Relaxed point defects in Mn3Fe9Sn8 (R-3m)

Each is one defect in a periodic cell, named by the atoms that it adds and removes. Nearby atoms may have rearranged, and its site needn't be the most stable one. Unless it was free, the lattice is the bulk crystal's, which may come from another functional.

One interstitial H atom (Fe18HMn6Sn16, net moment 65.1 μB), relaxed in r2SCAN with the lattice free:
41
Lattice="-5.4073 3.1219 6.6877 -5.4073 -3.1219 -6.6877 0 -6.2438 6.6876" pbc="T T T"
Sn -5.368 -3.143 -4.605
Fe -5.368 -4.763 -2.302
Fe -6.772 -2.333 -2.302
Fe -3.965 -2.333 -2.302
Sn -5.368 -3.143 -0.095
Sn -5.368 -6.315 0.019
Sn -8.116 -1.557 0.019
Sn -2.621 -1.557 0.019
Sn -8.114 -4.728 2.017
Sn -2.623 -4.728 2.017
Sn -5.368 0.027 2.017
Mn -5.368 -4.782 2.244
Mn -6.788 -2.324 2.244
Mn -3.949 -2.324 2.244
Fe -6.79 -7.104 2.279
Fe -3.947 -7.104 2.279
Fe -9.51 -2.393 2.279
Fe -1.227 -2.393 2.279
Fe -8.088 0.068 2.279
Fe -2.649 0.068 2.279
H -5.368 -3.143 3.326
Fe -8.088 -6.355 4.373
Fe -2.649 -6.355 4.373
Mn -6.788 -3.962 4.409
Mn -3.949 -3.962 4.409
Fe -9.51 -3.893 4.373
Fe -1.227 -3.893 4.373
Mn -5.368 -1.505 4.409
Fe -6.79 0.818 4.373
Fe -3.947 0.818 4.373
Sn -5.368 -6.314 4.636
Sn -8.114 -1.558 4.636
Sn -2.623 -1.558 4.636
Sn -8.116 -4.729 6.634
Sn -2.621 -4.729 6.634
Sn -5.368 0.029 6.634
Sn -5.368 -3.143 6.747
Fe -6.772 -3.953 8.954
Fe -3.965 -3.953 8.954
Fe -5.368 -1.523 8.954
Sn -5.368 -3.143 11.258
